Relaxed structures from a DFT study of an N vacancy near the interface of Si4O5N2 on Si(001)

They can include metastable forms and reference structures, such as a clean host or a free molecule. Learned potentials proposed many of the starting structures, and made any amorphous part.

A periodic cell (H6N21O54Si154, charge +3), relaxed in r2SCAN:
235
Lattice="11.5491 0 0 0 11.5491 0 -0.5436 -0.5228 28.8671" pbc="T T T"
O 10.914 7.257 0.192
O 0.416 11.335 0.321
O 3.318 11.314 0.326
O 5.108 6.042 0.543
Si 10.318 11.402 0.488
Si 2.228 3.517 0.624
Si 9.294 3.836 0.588
Si 4.552 7.568 0.577
Si 4.971 11.284 0.556
Si 5.241 3.283 0.78
Si 9.463 7.429 1.004
Si 2.264 7.58 1.006
Si 1.866 11.336 1.122
O 5.603 8.109 1.708
Si 9.568 1.773 1.82
Si 5.467 5.262 1.981
Si 1.798 5.504 2.009
Si 9.557 9.564 1.965
Si 5.52 1.471 2.119
Si 1.856 1.819 2.248
Si 5.567 9.669 2.237
Si 9.361 5.509 2.251
Si 1.829 9.397 2.394
Si 7.602 1.707 3.267
Si 11.366 1.85 3.407
Si 11.407 5.537 3.411
Si 7.369 5.603 3.409
Si 7.624 9.65 3.386
Si 3.656 5.538 3.476
Si 11.343 9.457 3.511
Si 3.729 1.71 3.614
Si 3.72 9.548 3.71
Si 7.497 3.648 4.73
Si 7.502 7.606 4.702
Si 7.596 -0.078 4.826
Si 11.373 7.483 4.803
Si 11.377 11.438 4.794
Si 3.716 3.676 4.91
Si 11.387 3.696 4.863
Si 3.721 7.49 4.86
Si 3.675 11.42 5.042
Si 9.418 7.526 6.121
Si 9.487 -0.112 6.196
Si 1.762 3.672 6.226
Si 5.655 3.659 6.215
Si 9.421 3.694 6.155
Si 1.754 7.526 6.17
Si 5.652 7.547 6.182
Si 1.692 11.425 6.243
Si 5.677 11.417 6.228
Si 5.657 5.616 7.549
Si 9.435 5.623 7.53
Si 1.734 9.462 7.529
Si 9.462 9.467 7.503
Si 1.745 1.771 7.607
Si 5.637 1.76 7.599
Si 9.466 1.79 7.568
Si 1.762 5.619 7.567
Si 5.632 9.471 7.554
Si 3.693 1.745 8.923
Si 7.552 1.752 8.942
Si 11.379 1.771 8.947
Si 3.711 5.627 8.911
Si 7.551 5.625 8.939
Si 11.369 5.628 8.914
Si 3.667 9.487 8.871
Si 7.556 9.48 8.905
Si 11.373 9.477 8.892
Si 3.675 7.586 10.249
Si -0.154 -0.169 10.299
Si 3.676 -0.175 10.283
Si 7.543 -0.167 10.312
Si -0.155 3.69 10.28
Si 3.696 3.673 10.255
Si 7.538 3.678 10.268
Si -0.153 7.578 10.261
Si 7.549 7.573 10.272
Si 9.457 3.636 11.611
Si 1.784 3.655 11.633
Si 5.614 3.682 11.622
Si 9.482 7.602 11.624
Si 5.601 7.654 11.604
Si 1.776 -0.179 11.684
Si 5.585 -0.168 11.658
Si 9.476 -0.164 11.673
Si 1.763 7.557 11.652
Si 9.502 5.607 12.833
Si 5.547 5.69 12.84
Si 5.581 1.756 13.008
Si 1.77 5.585 12.954
Si 1.761 1.748 13.051
Si 9.465 1.748 13.05
Si 1.82 9.457 13.078
Si 5.634 9.517 13.103
Si 9.469 9.491 13.071
Si 7.532 5.771 14.036
Si -0.195 5.433 14.254
Si 3.706 5.672 14.309
Si -0.163 1.7 14.448
Si 7.498 1.716 14.382
Si 3.689 1.811 14.431
Si -0.136 9.414 14.408
Si 3.732 9.452 14.524
Si 7.572 9.616 14.515
Si 7.341 3.854 15.276
Si -0.109 7.356 15.534
Si 7.546 7.54 15.587
Si 3.627 3.802 15.741
Si -0.159 -0.245 15.823
Si 3.758 -0.104 15.808
Si -0.238 3.608 15.838
Si 3.752 7.472 15.874
Si 7.636 -0.025 16.065
Si 9.082 3.852 16.745
Si 5.638 4.438 16.797
Si 9.5 7.07 16.786
Si 1.702 6.885 16.939
Si 1.783 0.169 17.037
Si 5.797 6.792 16.951
H 1.759 1.667 17.063
Si 1.73 4.375 17.075
Si 5.583 -0.06 17.326
N 9.293 5.414 17.424
Si 9.698 -0.049 17.49
O 8.306 2.733 17.75
O 1.389 7.851 18.239
O 5.315 10.114 18.241
O 6.044 3.926 18.347
N 9.778 7.623 18.425
O 10.249 1.113 18.549
N 5.652 1.315 18.481
O 6.297 6.959 18.508
O 9.481 10.231 18.479
Si 6.92 2.584 18.6
O 2.038 3.718 18.57
Si 9.702 5.994 18.964
Si 1.848 -0.065 19.375
Si 9.382 8.925 19.428
O 11.137 5.431 19.474
O 3.415 8.659 19.615
Si 4.426 9.921 19.607
Si 1.805 8.368 19.706
N 3.552 -0.113 19.76
Si 4.557 1.267 19.832
N 1.067 1.498 19.931
Si 7.137 7.047 19.896
Si 10.886 1.331 20.041
Si 1.888 3.061 20.04
N 7.793 8.655 20.019
O 7.472 2.313 20.092
N 8.49 5.918 20.144
N 1.177 9.988 20.071
N 3.482 2.544 20.624
O 1.354 7.103 20.693
O 7.577 -0.318 20.81
Si 0.437 5.714 20.835
O 10.354 9.026 20.782
O 10.639 0.015 20.944
O 10.199 2.529 20.9
H 6.13 6.824 20.935
O 5.424 9.732 20.856
O 1.326 4.299 20.994
Si 7.032 9.724 21.094
Si 7.177 1.185 21.225
Si -0.116 10.178 21.197
N 5.468 1.253 21.382
Si 9.017 5.669 21.76
N 10.756 5.894 22.049
Si 4.229 2.102 22.064
O 8.644 4.168 22.247
Si 9.321 2.71 22.277
H 1.328 1.174 22.465
O 8.087 1.652 22.458
O 8.067 6.699 22.569
O 7.324 9.271 22.626
O 0.52 10.347 22.724
Si 7.19 7.815 23.337
O 5.593 7.456 23.354
Si 1.135 0.13 23.484
O 3.913 2.11 23.603
O 10.237 2.488 23.574
Si 11.011 6.202 23.733
H 1.183 4.638 23.804
O 10.983 7.8 24.07
O 2.603 -0.051 24.211
H 7.136 4.373 24.347
N 0.876 5.443 24.336
O 3.117 8.057 24.326
O 9.672 5.629 24.463
O 0.17 0.661 24.658
Si 4.629 7.527 24.662
Si 3.658 0.994 24.88
N 7.796 7.75 24.937
Si 10.506 1.694 24.958
N 7.135 4.961 25.167
O 5.033 0.269 25.29
O 4.603 6.03 25.348
Si 8.394 6.116 25.33
Si -0.336 8.725 25.401
O 9.259 0.849 25.538
Si 2.037 8.424 25.534
O 10.109 9.931 25.494
N 5.308 8.664 25.777
O 10.912 2.804 26.035
Si 1.372 5.496 25.994
Si 7.005 8.813 26.045
N 7.359 10.508 25.999
O 3.113 1.87 26.11
Si 5.739 5.153 26.141
Si 9.025 10.938 26.209
O 1.94 6.973 26.304
O 2.465 4.355 26.35
O 2.812 9.45 26.537
Si 6.008 -0.095 26.581
N 5.121 3.656 26.75
O 10.944 7.87 26.758
Si 3.439 3.233 26.982
N 8.877 6.173 26.959
N 0.032 5.229 27.054
Si 4.321 9.169 27.076
O 6.533 1.29 27.24
Si -0.386 3.606 27.399
O 6.281 6.024 27.414
Si 10.476 6.485 27.452
O 7.375 8.369 27.571
N 5.042 10.588 27.778
O 9.262 10.993 27.823
Si 6.124 2.741 27.872
Si 7.611 6.791 27.952
O 4.237 7.968 28.15
O 0.746 2.767 28.186
O 7.481 3.425 28.429
O 9.958 3.63 28.445
H 1.168 7.333 28.54
N 3.222 2.941 28.703

A periodic cell (H6N21O54Si154, charge +3), relaxed in r2SCAN:
235
Lattice="11.5491 0 0 0 11.5491 0 -0.5436 -0.5228 28.8671" pbc="T T T"
O 10.927 7.287 0.167
O 0.407 11.329 0.313
O 3.3 11.298 0.324
Si 10.311 11.392 0.51
Si 2.212 3.539 0.645
Si 9.301 3.835 0.561
O 5.121 6.026 0.554
Si 4.558 7.547 0.593
Si 4.949 11.264 0.593
Si 5.215 3.281 0.801
Si 9.475 7.437 0.998
Si 2.271 7.572 1.02
Si 1.852 11.334 1.13
O 5.621 8.104 1.698
Si 9.569 1.777 1.811
Si 5.472 5.25 1.999
Si 1.8 5.506 2.031
Si 9.555 9.56 1.979
Si 5.504 1.462 2.125
Si 1.847 1.817 2.245
Si 9.381 5.506 2.229
Si 5.558 9.655 2.252
Si 1.819 9.396 2.395
Si 7.596 1.704 3.261
Si 11.36 1.844 3.411
Si 11.407 5.535 3.424
Si 7.387 5.595 3.402
Si 7.618 9.641 3.396
Si 3.662 5.535 3.492
Si 11.341 9.444 3.524
Si 3.716 1.702 3.621
Si 3.71 9.531 3.718
Si 7.499 3.641 4.728
Si 7.503 7.594 4.705
Si 7.593 -0.08 4.826
Si 11.368 7.477 4.817
Si 11.373 11.432 4.798
Si 3.712 3.667 4.915
Si 11.382 3.688 4.867
Si 3.715 7.482 4.874
Si 3.666 11.411 5.043
Si 9.413 7.516 6.132
Si 1.758 3.663 6.231
Si 5.654 3.652 6.215
Si 9.417 3.685 6.159
Si 1.749 7.515 6.182
Si 5.651 7.536 6.186
Si 1.688 11.415 6.25
Si 5.671 11.409 6.226
Si 9.482 11.428 6.2
Si 9.429 5.612 7.536
Si 1.729 9.453 7.538
Si 9.455 9.459 7.509
Si 1.741 1.762 7.611
Si 5.633 1.753 7.598
Si 9.462 1.781 7.572
Si 1.757 5.607 7.575
Si 5.653 5.606 7.553
Si 5.628 9.463 7.555
Si 3.69 1.734 8.926
Si 7.546 1.74 8.944
Si 3.707 5.616 8.916
Si 7.543 5.613 8.944
Si 11.364 5.616 8.918
Si 3.666 9.476 8.876
Si 7.549 9.47 8.909
Si 11.367 9.467 8.897
Si 11.375 1.759 8.95
Si -0.159 -0.18 10.302
Si 3.672 -0.185 10.288
Si 7.535 -0.177 10.315
Si -0.16 3.679 10.283
Si 3.691 3.662 10.26
Si 7.53 3.667 10.27
Si -0.159 7.567 10.264
Si 3.671 7.574 10.255
Si 7.54 7.561 10.274
Si 1.778 3.642 11.636
Si 9.45 3.623 11.609
Si 5.608 3.666 11.629
Si 5.597 7.64 11.613
Si 9.474 7.59 11.622
Si 1.77 -0.19 11.688
Si 5.58 -0.181 11.665
Si 9.47 -0.176 11.672
Si 1.757 7.547 11.655
Si 9.494 5.595 12.829
Si 5.54 5.673 12.848
Si 5.573 1.742 13.016
Si 9.458 1.737 13.043
Si 1.765 5.574 12.955
Si 1.757 1.736 13.053
Si 1.814 9.445 13.083
Si 5.625 9.504 13.11
Si 9.461 9.477 13.067
Si 7.531 5.75 14.046
Si -0.205 5.42 14.251
Si 3.698 5.657 14.318
Si -0.174 1.687 14.444
Si 7.5 1.699 14.383
Si 3.679 1.792 14.442
Si -0.149 9.402 14.407
Si 3.723 9.444 14.532
Si 7.571 9.603 14.516
Si 7.333 3.832 15.282
Si -0.114 7.343 15.529
Si 7.538 7.527 15.587
Si 3.619 3.787 15.748
Si -0.175 -0.254 15.817
Si 3.742 -0.119 15.824
Si -0.248 3.594 15.828
Si 3.743 7.46 15.878
Si 7.635 -0.039 16.06
Si 9.073 3.826 16.76
Si 5.635 4.425 16.804
Si 9.495 7.049 16.785
Si 1.691 6.867 16.942
Si 1.754 0.142 17.044
Si 5.79 6.781 16.955
H 1.73 1.641 17.065
Si 1.714 4.352 17.079
Si 5.592 -0.06 17.32
N 9.289 5.394 17.418
Si 9.695 -0.068 17.504
O 8.318 2.727 17.789
O 1.369 7.836 18.237
O 5.375 10.087 18.206
O 6.057 3.933 18.344
N 5.666 1.32 18.443
N 9.777 7.596 18.422
O 6.298 6.95 18.509
O 9.497 10.195 18.473
O 10.243 1.063 18.59
Si 6.913 2.578 18.622
O 1.984 3.68 18.558
Si 9.7 5.97 18.961
Si 1.855 -0.082 19.384
Si 9.387 8.896 19.427
O 11.136 5.408 19.463
N 3.571 -0.131 19.619
O 3.432 8.638 19.558
Si 4.441 9.913 19.55
Si 1.829 8.341 19.697
Si 4.551 1.292 19.802
Si 7.136 7.037 19.897
N 1.055 1.455 19.974
Si 1.927 3.01 20.039
N 7.802 8.641 20.021
Si 10.883 1.282 20.083
O 7.403 2.316 20.133
N 8.488 5.898 20.143
N 1.209 9.957 20.105
N 3.487 2.492 20.581
O 1.377 7.068 20.682
O 7.576 -0.309 20.807
Si 0.458 5.674 20.813
O 10.371 8.983 20.779
O 5.422 9.69 20.814
O 10.15 2.468 20.917
H 6.139 6.811 20.943
O 10.666 -0.031 21.016
O 1.325 4.263 20.984
Si 7.025 9.738 21.066
Si -0.097 10.127 21.197
Si 7.053 1.171 21.252
N 5.37 1.127 21.363
Si 9.022 5.642 21.75
N 10.766 5.884 22.03
H 2.893 0.479 22.091
Si 3.874 1.576 22.071
Si 9.258 2.654 22.279
O 8.665 4.153 22.275
O 7.997 1.643 22.479
O 8.101 6.692 22.578
O 7.323 9.274 22.605
O 0.536 10.21 22.762
O 5.62 7.44 23.346
Si 7.213 7.823 23.309
O 10.202 2.404 23.567
O 3.9 2.004 23.65
H 1.27 4.659 23.724
Si 11.028 6.166 23.702
O 11.059 7.783 24.079
Si 1.026 10.93 24.112
H 7.106 4.412 24.32
N 0.89 5.404 24.294
O 3.16 8.076 24.277
O 2.534 -0.169 24.417
O 9.693 5.653 24.473
Si 4.669 7.515 24.65
O 0.097 0.541 24.663
Si 3.611 1.005 24.925
N 7.809 7.776 24.922
Si 10.49 1.665 24.959
N 7.135 4.973 25.161
Si 8.391 6.132 25.314
O 4.957 0.243 25.378
O 4.6 6.037 25.356
Si 11.056 8.747 25.372
O 9.977 9.939 25.441
Si 2.121 8.454 25.478
O 9.241 0.882 25.613
N 5.305 8.655 25.779
Si 1.358 5.495 25.947
O 11.009 2.775 25.989
Si 6.999 8.824 26.036
N 7.309 10.527 26.013
Si 5.741 5.149 26.145
O 3.053 1.894 26.152
O 1.827 7.036 26.193
Si 8.946 10.971 26.245
O 2.483 4.425 26.381
O 2.821 9.432 26.548
Si 5.96 -0.094 26.629
N 5.111 3.662 26.765
O 10.961 7.939 26.754
N 8.886 6.22 26.938
Si 3.424 3.257 27.002
N 0.013 5.25 26.999
Si 4.338 9.142 27.104
O 6.507 1.282 27.285
Si -0.389 3.613 27.358
O 6.294 6.026 27.411
Si 10.482 6.514 27.433
O 7.37 8.382 27.561
N 5.039 10.549 27.823
O 9.249 10.947 27.837
Si 6.096 2.744 27.899
Si 7.616 6.806 27.949
O 4.216 7.912 28.132
O 0.726 2.82 28.203
O 9.898 3.614 28.33
O 7.446 3.436 28.458
H 1.206 7.293 28.533
N 3.203 2.965 28.72

A periodic cell (H6N21O54Si154, charge +1), relaxed in r2SCAN:
235
Lattice="11.5491 0 0 0 11.5491 0 -0.5436 -0.5228 28.8671" pbc="T T T"
O 10.842 7.353 0.14
O 3.175 11.237 0.226
O 0.317 11.326 0.289
Si 4.822 11.216 0.528
Si 10.229 11.413 0.513
Si 9.285 3.824 0.559
O 5.076 6.03 0.552
Si 4.485 7.541 0.592
Si 2.184 3.552 0.651
Si 5.181 3.308 0.847
Si 9.418 7.448 1.036
Si 2.203 7.581 1.037
Si 1.764 11.321 1.107
O 5.545 8.103 1.696
Si 9.516 1.781 1.818
Si 5.428 5.276 2.019
Si 1.751 5.508 2.026
Si 9.487 9.582 1.976
Si 5.425 1.425 2.07
Si 1.801 1.807 2.207
Si 9.346 5.496 2.224
Si 5.481 9.669 2.215
Si 1.757 9.416 2.396
Si 7.522 1.702 3.239
Si 11.322 1.846 3.404
Si 11.367 5.541 3.433
Si 7.35 5.611 3.403
Si 7.544 9.653 3.378
Si 3.615 5.562 3.499
Si 11.281 9.447 3.526
Si 3.664 1.707 3.603
Si 3.659 9.555 3.709
Si 7.451 3.641 4.712
Si 7.458 7.609 4.699
Si 7.541 -0.07 4.812
Si 11.318 7.486 4.815
Si 11.33 11.442 4.785
Si 3.674 3.673 4.894
Si 11.348 3.686 4.859
Si 3.669 7.512 4.866
Si 3.62 11.434 5.032
Si 9.376 3.689 6.149
Si 9.371 7.527 6.135
Si 9.442 -0.11 6.188
Si 1.725 3.673 6.226
Si 5.612 3.665 6.207
Si 1.707 7.53 6.181
Si 5.609 7.55 6.183
Si 1.648 11.426 6.243
Si 5.627 11.423 6.221
Si 5.625 5.619 7.549
Si 9.391 5.619 7.533
Si 1.69 9.47 7.533
Si 9.422 9.475 7.508
Si 1.708 1.773 7.606
Si 5.604 1.764 7.593
Si 9.427 1.788 7.567
Si 1.727 5.62 7.57
Si 5.596 9.477 7.551
Si 3.662 1.75 8.924
Si 7.516 1.757 8.946
Si 3.679 5.628 8.915
Si 7.512 5.623 8.949
Si 11.335 5.625 8.917
Si 3.631 9.492 8.871
Si 7.519 9.487 8.91
Si 11.34 9.482 8.901
Si 11.347 1.776 8.952
Si -0.184 -0.163 10.311
Si 3.651 -0.171 10.287
Si 7.513 -0.163 10.323
Si -0.184 3.692 10.293
Si 3.675 3.675 10.265
Si 7.511 3.678 10.283
Si -0.183 7.581 10.268
Si 3.651 7.593 10.254
Si 7.522 7.579 10.279
Si 9.432 3.644 11.623
Si 1.764 3.657 11.641
Si 5.59 3.683 11.638
Si 9.457 7.604 11.628
Si 5.576 7.658 11.611
Si 1.758 -0.172 11.69
Si 5.559 -0.162 11.669
Si 9.449 -0.157 11.685
Si 1.74 7.559 11.656
Si 9.48 5.616 12.849
Si 5.538 5.697 12.855
Si 5.565 1.755 13.028
Si 1.758 5.589 12.968
Si 1.751 1.753 13.066
Si 9.446 1.758 13.062
Si 1.805 9.461 13.085
Si 5.618 9.52 13.117
Si 9.451 9.491 13.078
Si 7.517 5.778 14.053
Si -0.21 5.447 14.255
Si 3.699 5.675 14.319
Si -0.176 1.708 14.448
Si 7.487 1.723 14.392
Si -0.149 9.423 14.407
Si 3.679 1.808 14.453
Si 3.719 9.457 14.536
Si 7.563 9.619 14.522
Si 7.34 3.86 15.297
Si -0.111 7.37 15.542
Si 7.54 7.548 15.611
Si -0.164 -0.236 15.825
Si 3.755 -0.109 15.837
Si -0.25 3.618 15.834
Si 3.625 3.809 15.759
Si 3.748 7.474 15.889
Si 7.646 -0.023 16.066
Si 9.089 3.86 16.75
Si 5.64 4.444 16.816
Si 9.505 7.085 16.79
Si 1.7 6.892 16.947
Si 5.796 6.797 16.977
Si 1.769 0.156 17.052
H 1.752 1.654 17.084
Si 1.712 4.38 17.064
Si 5.615 -0.056 17.323
N 9.305 5.426 17.43
Si 9.709 -0.045 17.497
O 8.339 2.752 17.784
O 5.411 10.104 18.247
O 1.4 7.857 18.259
N 5.695 1.333 18.44
O 6.071 3.947 18.361
N 9.804 7.626 18.439
O 6.304 6.968 18.545
O 9.511 10.229 18.491
O 10.271 1.099 18.571
Si 6.938 2.597 18.611
O 1.977 3.711 18.55
Si 9.735 5.997 18.958
Si 1.881 -0.066 19.393
Si 9.433 8.93 19.445
O 11.165 5.431 19.477
N 3.601 -0.111 19.642
O 3.459 8.661 19.602
Si 4.471 9.934 19.584
Si 1.849 8.372 19.717
Si 4.581 1.317 19.791
Si 7.175 7.057 19.906
N 1.086 1.479 19.976
Si 1.956 3.033 20.022
N 7.843 8.657 20.046
Si 10.91 1.31 20.063
O 7.447 2.332 20.12
N 1.234 9.983 20.125
N 8.525 5.915 20.153
N 3.529 2.539 20.543
O 1.406 7.088 20.703
O 7.599 -0.29 20.822
Si 0.501 5.687 20.816
O 10.405 9.023 20.801
O 10.183 2.501 20.906
O 5.458 9.697 20.856
O 10.665 -0.003 20.977
O 1.377 4.289 20.984
H 6.214 6.83 20.99
Si 7.065 9.756 21.077
Si 7.083 1.202 21.243
Si -0.065 10.182 21.241
N 5.405 1.176 21.354
Si 9.089 5.627 21.735
N 10.814 5.864 22.043
H 2.947 0.571 22.097
Si 3.916 1.666 22.055
Si 9.307 2.653 22.281
O 8.706 4.158 22.29
O 8.028 1.663 22.473
O 8.242 6.699 22.63
O 7.412 9.297 22.63
O 0.534 10.321 22.769
Si 7.385 7.849 23.326
O 5.84 7.376 23.452
O 3.962 2.171 23.611
O 10.248 2.368 23.558
H 1.525 5.114 23.718
Si 11.012 6.224 23.708
O 10.724 7.845 23.964
H 6.946 4.548 24.194
Si 1.046 10.897 24.213
O 2.498 0.077 24.322
O 3.266 8.009 24.294
N 0.902 5.588 24.359
O 9.744 5.567 24.542
Si 4.751 7.447 24.648
O 0.023 0.459 24.785
Si 3.567 1.17 24.867
Si 10.493 1.646 24.977
N 8.12 7.87 24.981
N 7.07 4.967 25.108
Si 9.891 8.443 25.213
O 1.204 9.573 25.163
O 4.585 5.956 25.293
O 4.888 0.357 25.352
Si 8.422 5.917 25.383
O 9.718 10.017 25.392
O 9.15 0.985 25.622
Si 2.377 8.539 25.606
N 5.394 8.544 25.794
O 10.978 2.808 25.978
Si 1.346 5.651 26.03
O 2.989 2.05 26.093
Si 7.017 8.87 26.119
N 7.196 10.573 26.057
Si 5.694 5.118 26.154
Si 8.819 -0.457 26.262
O 1.762 7.2 26.3
O 2.487 4.584 26.468
Si 5.808 -0.074 26.627
O 10.551 7.843 26.555
N 5.087 3.658 26.79
Si 3.376 3.338 27.034
N -0.023 5.285 27.017
N 8.778 5.995 27.016
Si 4.217 9.049 26.988
O 6.381 1.249 27.363
Si -0.39 3.625 27.353
O 6.214 6.052 27.382
Si 10.368 6.471 27.435
O 7.466 8.337 27.575
N 4.862 10.503 27.722
O 9.152 11.021 27.84
Si 6.053 2.743 27.95
Si 7.553 6.736 27.996
O 4.153 7.89 28.116
O 0.757 2.845 28.157
O 7.455 3.408 28.402
O 9.923 3.596 28.362
H 1.115 7.317 28.561
N 3.185 2.993 28.734

A periodic cell (H6N21O54Si154, net moment 1 μB), relaxed in r2SCAN:
235
Lattice="11.5491 0 0 0 11.5491 0 -0.5436 -0.5228 28.8671" pbc="T T T"
O 10.892 7.255 0.193
O 0.395 11.329 0.308
O 3.294 11.299 0.313
Si 10.301 11.389 0.508
Si 2.207 3.526 0.639
Si 9.282 3.828 0.612
O 5.092 6.042 0.551
Si 4.522 7.561 0.599
Si 4.943 11.262 0.585
Si 5.223 3.291 0.809
Si 9.444 7.424 1.018
Si 2.237 7.582 1.027
Si 1.845 11.333 1.125
O 5.564 8.095 1.738
Si 9.553 1.764 1.82
Si 5.446 5.264 1.997
Si 1.771 5.505 2.006
Si 9.545 9.559 1.969
Si 5.488 1.461 2.115
Si 1.839 1.812 2.231
Si 5.539 9.667 2.242
Si 9.336 5.505 2.26
Si 1.81 9.414 2.394
Si 7.575 1.708 3.265
Si 11.351 1.848 3.411
Si 11.385 5.545 3.423
Si 7.345 5.613 3.422
Si 7.602 9.646 3.385
Si 3.632 5.554 3.485
Si 11.329 9.447 3.524
Si 3.702 1.717 3.621
Si 3.702 9.556 3.72
Si 7.475 3.647 4.728
Si 7.479 7.611 4.711
Si 7.571 -0.075 4.82
Si 11.346 7.486 4.812
Si 11.356 11.442 4.787
Si 3.694 3.682 4.903
Si 11.368 3.694 4.858
Si 3.693 7.505 4.862
Si 3.645 11.437 5.039
Si 9.396 7.528 6.135
Si 9.468 -0.11 6.193
Si 1.74 3.679 6.229
Si 5.63 3.668 6.217
Si 9.399 3.698 6.156
Si 1.73 7.53 6.18
Si 5.625 7.553 6.189
Si 1.669 11.429 6.245
Si 5.65 11.422 6.225
Si 9.409 5.626 7.539
Si 1.703 9.472 7.531
Si 9.436 9.475 7.51
Si 1.72 1.777 7.607
Si 5.615 1.764 7.596
Si 9.442 1.793 7.568
Si 1.74 5.625 7.573
Si 5.639 5.623 7.555
Si 5.605 9.479 7.556
Si 3.67 1.754 8.925
Si 7.527 1.761 8.946
Si 3.689 5.633 8.918
Si 11.348 5.632 8.922
Si 3.638 9.497 8.874
Si 7.53 9.489 8.911
Si 11.351 9.486 8.901
Si 11.358 1.781 8.953
Si 7.526 5.629 8.951
Si -0.181 -0.159 10.31
Si 3.651 -0.166 10.288
Si 7.517 -0.158 10.322
Si -0.18 3.697 10.293
Si 3.677 3.679 10.265
Si 7.515 3.683 10.281
Si -0.179 7.588 10.271
Si 3.652 7.598 10.256
Si 7.526 7.584 10.282
Si 9.433 3.649 11.621
Si 1.763 3.664 11.64
Si 5.591 3.69 11.634
Si 9.459 7.612 11.629
Si 5.576 7.665 11.61
Si 1.755 -0.166 11.691
Si 5.558 -0.155 11.666
Si 9.45 -0.15 11.684
Si 1.741 7.565 11.658
Si 9.476 5.62 12.845
Si 5.53 5.703 12.851
Si 5.558 1.764 13.023
Si 1.75 5.594 12.968
Si 1.739 1.761 13.065
Si 9.439 1.765 13.06
Si 1.795 9.468 13.086
Si 5.61 9.528 13.114
Si 9.444 9.5 13.078
Si 7.51 5.785 14.044
Si -0.219 5.451 14.254
Si 3.69 5.681 14.317
Si -0.189 1.717 14.45
Si 7.476 1.732 14.389
Si 3.668 1.82 14.444
Si -0.16 9.43 14.409
Si 3.709 9.464 14.531
Si 7.552 9.629 14.519
Si 7.325 3.871 15.288
Si -0.134 7.375 15.539
Si 7.526 7.555 15.599
Si -0.189 -0.227 15.826
Si 3.734 -0.096 15.82
Si -0.267 3.627 15.838
Si 3.609 3.816 15.757
Si 3.731 7.483 15.883
Si 7.618 -0.012 16.065
Si 9.066 3.873 16.748
Si 5.624 4.452 16.811
Si 9.481 7.093 16.793
Si 1.678 6.898 16.938
Si 1.75 0.174 17.037
Si 5.778 6.805 16.961
H 1.737 1.673 17.058
Si 1.697 4.39 17.068
Si 5.576 -0.038 17.318
N 9.277 5.436 17.43
Si 9.673 -0.033 17.495
O 8.302 2.757 17.76
O 1.365 7.863 18.242
O 5.343 10.123 18.227
N 5.648 1.347 18.434
O 6.051 3.955 18.356
N 9.764 7.642 18.434
O 6.287 6.98 18.518
O 9.469 10.243 18.486
O 10.224 1.125 18.556
Si 6.909 2.596 18.602
O 1.969 3.736 18.557
Si 9.69 6.013 18.967
Si 1.84 -0.044 19.375
Si 9.375 8.943 19.444
O 11.123 5.449 19.475
O 3.408 8.679 19.583
Si 4.419 9.952 19.577
N 3.551 -0.09 19.664
Si 1.801 8.384 19.703
Si 4.539 1.337 19.801
N 1.042 1.503 19.935
Si 7.129 7.066 19.905
Si 10.867 1.338 20.049
Si 1.916 3.055 20.032
N 7.789 8.67 20.037
O 7.449 2.305 20.092
N 1.178 10 20.084
N 8.481 5.934 20.151
N 3.488 2.554 20.559
O 1.353 7.11 20.69
O 7.566 -0.304 20.836
Si 0.438 5.712 20.83
O 10.358 9.036 20.792
O 5.405 9.723 20.834
O 10.617 0.014 20.94
O 10.164 2.519 20.921
H 6.125 6.837 20.944
O 1.319 4.305 20.985
Si 7.007 9.747 21.097
Si 7.074 1.195 21.234
Si -0.113 10.197 21.209
N 5.394 1.214 21.336
Si 9.01 5.673 21.764
N 10.753 5.902 22.05
Si 3.919 1.676 22.095
Si 9.262 2.693 22.284
O 8.637 4.178 22.255
O 8.008 1.671 22.462
H 1.173 1.272 22.554
O 8.062 6.704 22.579
O 7.286 9.27 22.631
O 0.515 10.386 22.736
Si 7.169 7.814 23.34
O 5.574 7.445 23.368
Si 1.092 0.18 23.529
O 10.164 2.46 23.595
O 4.048 2.114 23.675
H 1.324 4.784 23.743
Si 11.001 6.204 23.734
O 10.96 7.806 24.07
O 2.544 0.003 24.275
H 7.093 4.39 24.33
O 3.098 8.041 24.34
N 0.86 5.446 24.351
O 9.665 5.634 24.472
O 0.098 0.638 24.72
Si 4.612 7.513 24.678
Si 3.664 1.038 24.887
N 7.776 7.748 24.942
Si 10.445 1.686 24.984
N 7.12 4.956 25.167
O 4.986 0.224 25.341
Si 8.377 6.113 25.332
O 4.588 6.016 25.36
Si -0.359 8.726 25.406
Si 2.019 8.418 25.549
O 10.075 9.923 25.507
O 9.2 0.844 25.574
N 5.286 8.645 25.796
Si 1.36 5.493 26.008
N 7.327 10.495 26.018
O 10.841 2.807 26.057
Si 6.981 8.804 26.057
O 3.11 1.873 26.154
Si 5.727 5.139 26.15
Si 8.988 10.925 26.233
O 1.924 6.971 26.324
O 2.461 4.365 26.367
O 2.797 9.439 26.55
Si 5.972 -0.109 26.612
N 5.114 3.654 26.775
O 10.924 7.864 26.758
Si 3.428 3.236 27.009
N 8.859 6.167 26.96
N 0.011 5.226 27.05
Si 4.303 9.158 27.099
O 6.5 1.274 27.272
Si -0.409 3.606 27.415
O 6.271 6.016 27.418
Si 10.457 6.48 27.457
O 7.362 8.357 27.579
N 5.031 10.56 27.81
O 9.23 10.969 27.843
Si 6.107 2.734 27.9
Si 7.598 6.78 27.963
O 0.738 2.774 28.181
O 4.217 7.947 28.161
O 7.482 3.407 28.428
O 9.955 3.652 28.481
H 1.152 7.333 28.556
N 3.207 2.959 28.724
